Relaxed structures: R-3m KLaTe2(10-14) on P42/mnm SnO2(100)

2 cells of KLaTe2(10-14) on 6 of SnO2(100), with [20-2-1] along [010]; the film is strained by +2.5% and −2.4% in the plane and +0.3% along its normal. The learned potential PET-MAD placed the film on the substrate, for up to three pairs of terminations. DFT then relaxed up to 6 Å on each side of the interface, with the rest of the substrate held and the rest of the film rigid, and the same atoms of each slab alone.

The interface (12 K, 12 La, 96 O, 48 Sn and 24 Te atoms), relaxed in r2SCAN+rVV10:
192
Lattice="0 9.5039 0 -9.6145 0 0 0 0 51.2" pbc="T T F"
O -6.41 1.725 6.598
O -3.206 1.725 6.598
O -0.001 1.725 6.598
O -6.41 6.477 6.598
O -3.206 6.477 6.598
O -0.001 6.477 6.598
Sn -8.013 2.321 7.632
Sn -4.808 2.321 7.632
Sn -1.603 2.321 7.632
Sn -8.013 7.073 7.632
Sn -4.808 7.073 7.632
Sn -1.603 7.073 7.632
O -6.41 3.425 8.491
O -3.205 3.425 8.491
O 0 3.425 8.491
O -6.41 8.177 8.491
O -3.205 8.177 8.491
O 0 8.177 8.491
O -8.013 0.973 9.149
O -4.809 0.973 9.149
O -1.604 0.973 9.149
O -8.013 5.725 9.149
O -4.809 5.725 9.149
O -1.604 5.725 9.149
Sn -6.411 0.005 10.034
Sn -3.206 0.005 10.034
Sn -0.001 0.005 10.034
Sn -6.411 4.757 10.034
Sn -3.206 4.757 10.034
Sn -0.001 4.757 10.034
O -8.013 3.822 10.942
O -4.809 3.822 10.942
O -1.604 3.822 10.942
O -8.013 8.574 10.942
O -4.809 8.574 10.942
O -1.604 8.574 10.942
O -6.41 1.451 11.493
O -3.205 1.451 11.493
O 0 1.451 11.493
O -6.41 6.203 11.493
O -3.205 6.203 11.493
O 0 6.203 11.493
Sn -8.012 2.376 12.406
Sn -4.807 2.376 12.406
Sn -1.602 2.376 12.406
Sn -8.012 7.128 12.406
Sn -4.807 7.128 12.406
Sn -1.602 7.128 12.406
O -6.41 3.3 13.329
O -3.205 3.3 13.329
O 0 3.3 13.329
O -6.41 8.052 13.329
O -3.205 8.052 13.329
O 0 8.052 13.329
O -8.012 0.923 13.858
O -4.807 0.923 13.858
O -1.602 0.923 13.858
O -8.012 5.676 13.858
O -4.807 5.676 13.858
O -1.602 5.676 13.858
Sn -6.41 0 14.782
Sn -3.205 0 14.782
Sn 0 0 14.782
Sn -6.41 4.752 14.782
Sn -3.205 4.752 14.782
Sn 0 4.752 14.782
O -8.012 3.828 15.706
O -4.807 3.828 15.706
O -1.602 3.828 15.706
O -8.012 8.58 15.706
O -4.807 8.58 15.706
O -1.602 8.58 15.706
O -6.41 1.452 16.234
O -3.205 1.452 16.234
O 0 1.452 16.234
O -6.41 6.204 16.234
O -3.205 6.204 16.234
O 0 6.204 16.234
Sn -8.012 2.376 17.158
Sn -4.807 2.376 17.158
Sn -1.602 2.376 17.158
Sn -8.012 7.128 17.158
Sn -4.807 7.128 17.158
Sn -1.602 7.128 17.158
O -6.41 3.3 18.081
O -3.205 3.3 18.081
O 0 3.3 18.081
O -6.41 8.052 18.081
O -3.205 8.052 18.081
O 0 8.052 18.081
O -8.012 0.923 18.61
O -4.807 0.923 18.61
O -1.602 0.923 18.61
O -8.012 5.676 18.61
O -4.807 5.676 18.61
O -1.602 5.676 18.61
Sn -6.41 0 19.534
Sn -3.205 0 19.534
Sn 0 0 19.534
Sn -6.41 4.752 19.534
Sn -3.205 4.752 19.534
Sn 0 4.752 19.534
O -7.998 3.808 20.409
O -1.616 3.808 20.409
O -8.004 8.566 20.425
O -1.61 8.566 20.425
O -4.807 3.833 20.466
O -4.807 8.554 20.456
O -6.368 1.447 21.02
O -3.246 1.447 21.02
O 0 1.393 21.009
O -6.391 6.182 21.022
O -3.223 6.182 21.022
O 0 6.15 21.031
Sn -7.975 2.369 21.862
Sn -1.639 2.369 21.862
Sn -7.987 7.14 21.873
Sn -1.627 7.14 21.873
Sn -4.807 2.45 21.998
Sn -4.807 7.116 21.975
O 0 3.363 22.559
O 0 8.096 22.689
O -6.442 3.402 22.843
O -3.172 3.402 22.843
O -6.414 8.11 22.81
O -3.2 8.11 22.81
O -8.004 1.06 23.427
O -1.61 1.06 23.427
O -7.999 5.818 23.435
O -1.615 5.818 23.435
O -4.807 1.063 23.514
O -4.807 5.763 23.566
Sn 0 4.725 23.96
Sn 0 9.46 24.143
Sn -6.428 9.461 24.344
Sn -3.186 9.461 24.344
Sn -6.459 4.738 24.456
Sn -3.154 4.738 24.456
O -8.244 3.78 25.093
O -1.37 3.779 25.093
O -4.807 3.728 25.234
O -8.092 8.712 25.207
O -1.522 8.712 25.207
O -4.807 8.717 25.27
La 0.001 3.547 27.069
Te -7.046 5.867 27.084
Te -2.567 5.867 27.084
K -9.614 8.265 27.394
Te -7.186 1.38 27.545
Te -2.426 1.381 27.546
La -4.806 3.513 27.524
K -4.806 8.348 27.733
Te -9.613 3.695 30.457
La -7.238 1.503 30.781
La -2.372 1.504 30.781
Te -4.806 3.679 30.753
K -7.203 6.235 30.77
K -2.408 6.235 30.77
Te -9.613 8.796 30.935
Te -4.805 8.832 31.012
Te -7.209 1.493 34.031
Te -2.402 1.493 34.031
K -9.613 4.059 34.174
K -4.805 4.059 34.174
La -9.613 8.81 34.174
La -4.805 8.81 34.174
Te -7.209 6.625 34.317
Te -2.402 6.625 34.317
Te -9.613 8.789 37.416
Te -4.805 8.789 37.416
K -7.209 1.851 37.559
K -2.402 1.851 37.559
La -7.209 6.602 37.559
La -2.402 6.602 37.559
Te -9.612 4.417 37.702
Te -4.805 4.417 37.702
Te -7.213 6.585 40.794
Te -2.405 6.585 40.794
La -9.611 4.418 40.946
La -4.804 4.418 40.946
K -9.613 9.138 40.949
K -4.805 9.138 40.949
Te -7.209 2.206 40.984
Te -2.401 2.206 40.984
La -7.206 2.051 44.095
La -2.399 2.051 44.095
Te -9.613 4.275 44.158
Te -4.806 4.275 44.158
K -7.205 6.923 44.325
K -2.397 6.923 44.325
Te -9.608 0.022 44.482
Te -4.801 0.022 44.482

The strained slab of R-3m KLaTe2(10-14) alone (12 K, 12 La and 24 Te atoms), relaxed in r2SCAN+rVV10:
48
Lattice="0 9.5039 0 -9.6145 0 0 0 0 30.24" pbc="T T F"
Te -7.206 5.923 6.509
Te -2.398 5.923 6.508
K -9.609 8.526 6.606
K -4.802 8.526 6.609
Te -7.206 1.666 6.805
Te -2.398 1.666 6.805
La -9.609 3.879 6.876
La -4.802 3.879 6.877
La -7.206 1.508 10.034
La -2.399 1.508 10.034
Te -9.61 3.725 9.993
Te -4.802 3.725 9.994
K -7.206 6.306 10.031
K -2.399 6.306 10.031
Te -9.61 8.851 10.174
Te -4.803 8.851 10.175
Te -7.206 1.508 13.277
Te -2.399 1.508 13.277
K -9.61 4.074 13.42
K -4.803 4.074 13.42
La -9.61 8.825 13.42
La -4.803 8.825 13.42
Te -7.206 6.64 13.563
Te -2.399 6.64 13.563
Te -9.61 8.804 16.662
Te -4.803 8.804 16.662
K -7.206 1.866 16.805
K -2.399 1.866 16.805
La -7.206 6.617 16.805
La -2.399 6.617 16.805
Te -9.61 4.432 16.949
Te -4.802 4.432 16.949
Te -7.21 6.6 20.04
Te -2.402 6.6 20.04
Te -7.206 2.221 20.23
Te -2.399 2.221 20.23
La -9.608 4.433 20.192
La -4.801 4.433 20.192
K -9.61 9.153 20.196
K -4.803 9.153 20.196
La -7.203 2.066 23.341
La -2.396 2.066 23.341
Te -9.61 4.29 23.405
Te -4.803 4.29 23.405
K -7.202 6.938 23.571
K -2.395 6.938 23.571
Te -9.605 0.037 23.728
Te -4.798 0.037 23.728
